Relaxed point defects in LuPO4 (I41/amd)

Each is one defect in a periodic cell, named by the atoms that it adds and removes. Nearby atoms may have rearranged, and its site needn't be the most stable one. Unless it was free, the lattice is the bulk crystal's, which may come from another functional.

Lu in place of one O atom (Lu13O47P12, charge +4, atomic moments summing to 0.6 μB), loosely relaxed in r2SCAN:
72
Lattice="6.7964 -6.7964 0 3.3982 -3.3982 8.9317 -3.3982 -10.1947 2.9772" pbc="T T T"
Lu 0.214 -2.01 0.597
P 3.262 -4.999 0.748
O 0.003 -4.019 1.236
O 3.443 -10.707 1.636
Lu 5.352 -6.575 1.712
O 3.216 -6.236 1.723
O 3.308 -3.833 1.71
Lu 3.135 -8.642 2.249
P -0.008 -5.195 2.226
O 5.641 -8.476 2.67
O 1.219 -1.733 2.691
O -1.302 -8.509 2.81
O 1.076 -8.52 2.816
O 5.59 -11.972 3.163
O -1.12 -11.904 3.165
O 1.263 -11.831 3.187
O 1.172 -5.147 3.205
Lu 3.448 -11.794 3.614
P 6.85 -8.561 3.675
P -0.12 -8.492 3.79
Lu 3.258 -5.011 3.802
O 3.426 -9.653 4.181
O 3.456 -7.266 4.179
O 3.406 -13.937 4.395
O 6.802 -9.747 4.616
O 6.808 -7.351 4.622
O -0.111 -9.68 4.742
O -0.094 -7.285 4.727
Lu 6.812 -11.916 5.216
Lu 0.022 -11.82 5.209
P 3.434 -8.461 5.16
O 4.636 -11.668 5.642
O 2.201 -11.623 5.612
O 4.608 -5.113 5.725
P 3.446 -14.405 5.812
O 2.192 -5.059 5.756
O 2.227 -8.496 6.11
O 4.623 -8.521 6.128
O 2.17 -15.214 6.183
O 4.595 -15.248 6.267
P 3.403 -11.718 6.507
Lu 6.795 -8.567 6.654
Lu 0.057 -8.485 6.725
P 3.412 -5.115 6.689
O 3.374 -13.279 6.996
O 0.032 -13.064 7.188
O -0.005 -10.677 7.245
O 6.892 -13.071 7.296
O 6.752 -10.674 7.259
O 3.397 -6.375 7.583
O 3.396 -10.866 7.738
O 3.435 -3.957 7.697
Lu 3.375 -8.582 8.135
P 0.003 -11.889 8.174
P 6.779 -11.863 8.223
Lu 3.428 -15.509 8.342
O 5.579 -8.413 8.635
O 5.613 -15.323 8.702
O 1.229 -8.567 8.7
O 8.025 -8.591 8.93
O 5.599 -18.727 9.145
O 5.537 -11.96 9.136
O 1.211 -11.942 9.132
O 7.953 -11.704 9.264
P 6.819 -15.34 9.644
Lu 3.337 -11.916 9.764
O 3.436 -14.14 10.144
O 3.435 -9.781 10.191
O 3.509 -16.563 10.265
O 6.796 -16.511 10.636
Lu 6.82 -18.684 11.083
P 3.486 -15.301 11.162
